Relaxed structures from a DFT study of Cl on O's site in a stack of monoclinic ZrO2(010) between TiN(001) electrodes with 5.5 more O per nm²

They can include metastable forms and reference structures, such as a clean host or a free molecule. Learned potentials proposed many of the starting structures, and made any amorphous part.

A periodic cell (ClN60O123Ti60Zr56), relaxed in r2SCAN:
300
Lattice="10.6607 0 0 3.6445 10.1684 0 0.5174 -0.2549 30.6042" pbc="T T T"
Ti 5.854 7.693 0.003
N 4.861 1.297 0.148
N 11.273 2.24 0.115
N 7.231 3.022 0.148
N 11.978 6.386 0.137
Ti 9.893 6.647 0.055
N 6.142 9.837 0.113
N 8.953 0.397 0.191
N 3.074 3.87 0.194
N 9.592 4.682 0.243
N 5.43 5.612 0.187
N 7.86 7.229 0.227
N 3.705 8.119 0.193
N 10.246 8.926 0.221
Ti 11.351 2.131 2.136
N 0.388 0.065 2.217
Ti 9.002 0.478 2.186
N 6.908 0.901 2.191
Ti 4.817 1.334 2.182
N 2.762 1.742 2.208
N 9.284 2.571 2.183
Ti 7.231 2.996 2.211
N 5.141 3.448 2.166
Ti 3.063 3.809 2.219
N 11.68 4.27 2.166
Ti 9.604 4.65 2.248
N 7.523 5.124 2.212
Ti 5.446 5.561 2.249
N 3.391 6.005 2.176
Ti 11.997 6.398 2.241
N 9.925 6.801 2.206
N 5.787 7.701 2.19
Ti 3.711 8.17 2.207
N 12.303 8.518 2.186
N 8.174 9.368 2.167
Ti 6.084 9.869 2.18
Ti 7.859 7.235 2.264
Ti 10.253 8.965 2.256
N 8.974 0.475 4.335
Ti 6.908 0.895 4.337
N 4.84 1.318 4.308
N 11.364 2.159 4.311
Ti 9.308 2.569 4.327
N 7.226 3.013 4.314
Ti 5.145 3.443 4.312
N 3.082 3.856 4.317
Ti 11.691 4.254 4.298
N 9.613 4.684 4.335
Ti 7.53 5.119 4.332
N 5.464 5.568 4.328
Ti 3.396 5.982 4.292
N 11.994 6.389 4.319
Ti 9.927 6.803 4.326
N 7.852 7.242 4.345
Ti 5.779 7.696 4.308
N 3.711 8.11 4.334
Ti 12.306 8.533 4.344
N 10.24 8.936 4.334
Ti 8.177 9.364 4.29
N 6.094 9.794 4.315
Ti 0.371 0.067 4.36
Ti 2.766 1.73 4.359
Ti 4.872 1.281 6.412
Ti 7.26 3.022 6.402
N 5.167 3.465 6.421
Ti 3.079 3.897 6.426
Ti 9.632 4.648 6.414
Ti 5.45 5.608 6.417
Ti 12.014 6.367 6.4
Ti 7.851 7.249 6.424
Ti 3.701 8.085 6.434
Ti 10.223 8.931 6.422
Ti 6.093 9.731 6.434
N 0.346 0.054 6.478
Ti 8.963 0.512 6.454
N 6.92 0.896 6.478
N 2.787 1.705 6.489
Ti 11.338 2.174 6.466
N 9.302 2.577 6.463
N 11.689 4.268 6.479
N 7.543 5.127 6.456
N 3.397 5.989 6.468
N 9.932 6.786 6.47
N 5.771 7.672 6.487
N 12.305 8.522 6.487
N 8.173 9.344 6.474
N 4.936 1.506 8.352
N 3.143 3.846 8.396
N 5.474 5.573 8.433
N 12.001 6.414 8.426
N 10.258 8.873 8.445
N 5.889 9.784 8.389
N 11.395 2.132 8.463
N 7.258 3.019 8.514
N 9.613 4.641 8.466
N 7.904 7.187 8.495
N 8.932 0.538 8.588
Ti 6.92 1.042 8.645
Ti 2.93 1.484 8.553
Ti 5.142 3.498 8.612
N 3.68 8.095 8.575
Ti 7.488 5.138 8.7
Ti 10.002 6.63 8.67
Ti 12.271 8.47 8.674
Ti 0.299 0.141 8.77
Ti 5.677 7.725 8.811
Ti 11.778 4.245 8.939
Ti 3.36 5.973 8.921
Ti 8.398 9.036 8.936
Ti 9.373 2.68 9.08
O 3.929 0.183 10.018
O 2.179 5.071 10.337
O 10.713 3.532 10.5
O 7.504 5.097 10.521
O 10.233 6.167 10.534
O 6.171 8.163 10.532
O 6.768 0.831 10.608
O 5.131 3.545 10.551
O 4.31 6.281 10.617
O 12.023 8.571 10.573
O 10.654 0.556 10.68
O 9.047 8.473 10.723
Cl 2.716 2.245 10.804
O 8.573 2.526 10.973
Zr 8.683 0.272 11.502
Zr 9.119 4.658 11.568
Zr 3.604 4.63 11.706
Zr 7.936 9.717 11.823
Zr 6.347 2.512 11.882
Zr 10.605 7.578 11.977
Zr 11.278 2.143 12.098
Zr 5.249 7.376 12.153
O 4.763 1.287 12.738
O 9.088 6.287 12.849
O 3.733 6.163 13.039
O 9.883 1.085 13.056
O 2.238 3.695 13.097
O 4.956 3.698 13.15
O 7.596 3.735 13.098
O 6.733 8.729 13.144
O 12.011 8.901 13.06
O 7.358 1.142 13.196
O 10.247 3.642 13.167
O 4.118 8.684 13.186
O 9.389 8.824 13.222
O 1.916 1.131 13.336
O 11.667 6.34 13.316
O 6.377 6.248 13.381
Zr 13.276 7.478 14.144
Zr 3.524 2.321 14.152
Zr 8.014 7.357 14.218
Zr 8.802 2.385 14.256
Zr 6.179 4.613 14.634
Zr 11.561 4.668 14.604
Zr 5.318 9.682 14.635
Zr 10.687 9.727 14.653
O 3.414 0.614 15.312
O 7.872 5.699 15.396
O 2.5 5.767 15.4
O 8.654 0.69 15.452
O 2.097 3.241 15.708
O 4.738 3.242 15.673
O 7.404 3.228 15.738
O 10.095 3.268 15.7
O 3.874 8.341 15.71
O 6.554 8.312 15.744
O 9.235 8.324 15.715
O 11.885 8.346 15.709
O 0.735 0.656 16.04
O 6.027 0.676 16.007
O 10.541 5.747 16.031
O 5.216 5.726 16.053
Zr 3.511 4.641 16.772
Zr 8.871 4.632 16.821
Zr 7.996 9.706 16.783
Zr 13.336 9.727 16.804
Zr 6.135 2.341 17.243
Zr 11.493 2.356 17.228
Zr 5.293 7.428 17.241
Zr 10.636 7.43 17.234
O 4.427 1.258 17.934
O 3.588 6.345 17.95
O 9.786 1.273 17.961
O 8.93 6.349 17.951
O 2.262 3.732 18.269
O 4.926 3.733 18.341
O 7.594 3.727 18.288
O 10.265 3.745 18.346
O 6.742 8.813 18.28
O 9.409 8.826 18.344
O 12.076 8.812 18.269
O 4.077 8.826 18.354
O 1.773 1.261 18.676
O 7.095 1.256 18.676
O 6.25 6.342 18.689
O 11.581 6.344 18.689
Zr 3.489 2.341 19.396
Zr 8.825 2.34 19.403
Zr 7.971 7.426 19.404
Zr 13.308 7.425 19.403
Zr 6.206 4.623 19.84
Zr 11.537 4.626 19.839
Zr 5.354 9.709 19.842
Zr 10.681 9.705 19.839
O 3.44 0.613 20.539
O 8.761 0.618 20.543
O 2.609 5.695 20.541
O 7.938 5.693 20.537
O 2.106 3.231 20.945
O 4.771 3.223 20.882
O 10.094 3.229 20.879
O 3.922 8.307 20.89
O 6.581 8.309 20.948
O 9.25 8.306 20.885
O 11.913 8.312 20.939
O 7.435 3.236 20.972
O 0.753 0.624 21.275
O 6.108 0.608 21.296
O 5.279 5.689 21.309
O 10.597 5.693 21.302
Zr 3.553 4.609 22.008
Zr 8.879 4.611 22.02
Zr 8.018 9.691 22.005
Zr 13.359 9.703 21.998
Zr 6.169 2.34 22.446
Zr 11.491 2.353 22.438
Zr 10.645 7.417 22.436
Zr 5.323 7.408 22.46
O 4.469 1.231 23.15
O 9.785 1.24 23.192
O 3.602 6.321 23.162
O 8.919 6.337 23.154
O 2.288 3.733 23.497
O 7.638 3.723 23.548
O 10.291 3.738 23.538
O 4.07 8.791 23.532
O 6.745 8.783 23.489
O 9.41 8.798 23.538
O 12.075 8.808 23.472
O 4.961 3.714 23.559
O 1.806 1.243 23.812
O 7.139 1.278 23.884
O 6.25 6.309 23.931
O 11.614 6.325 23.879
Zr 3.506 2.315 24.589
Zr 8.875 2.343 24.649
Zr 7.954 7.38 24.617
Zr 13.289 7.387 24.597
Zr 5.297 9.736 25.021
Zr 10.661 9.726 24.977
Zr 6.264 4.574 25.106
Zr 11.59 4.633 25.08
O 3.32 0.622 25.743
O 7.908 5.727 25.835
O 8.626 0.71 25.883
O 2.604 5.695 25.882
O 4.826 3.136 26.085
O 2.181 3.181 26.138
O 10.211 3.285 26.054
O 3.828 8.313 26.056
O 9.186 8.295 26.094
O 11.873 8.397 26.091
O 6.477 8.348 26.186
O 5.861 0.548 26.337
O 11.231 0.681 26.314
O 7.519 3.247 26.306
O 10.555 5.851 26.401
O 5.184 5.615 26.462
Zr 7.882 9.66 27.217
Zr 13.3 9.688 27.248
Zr 3.607 4.426 27.278
Zr 9.076 4.676 27.272
Zr 5.112 7.344 27.526
Zr 6.22 2.116 27.557
Zr 11.562 2.258 27.637
Zr 10.577 7.648 27.593
O 4.436 1.144 28.38
O 4.191 8.926 28.472
O 10.03 3.313 28.576
O 2.067 3.785 28.634
O 12.262 8.371 28.633
O 2.094 0.798 28.661
O 7.449 0.941 28.673
O 10.218 0.986 28.704
O 5.298 3.514 28.705
O 3.903 5.989 28.668
O 9.145 8.793 28.67
O 7.774 4.833 28.768
O 10.149 6.16 28.815
O 6.58 7.613 28.787
Ti 0.774 -0.115 29.963
Ti 3.372 1.23 30.049
Ti 9.811 2.396 30.258
Ti 7.407 0.748 30.472
Ti 12.314 3.998 30.527
Ti 7.979 4.878 30.526
Ti 12.698 8.283 30.534
Ti 5.543 3.319 30.578
Ti 3.91 5.878 30.574
Ti 8.824 9.011 30.589
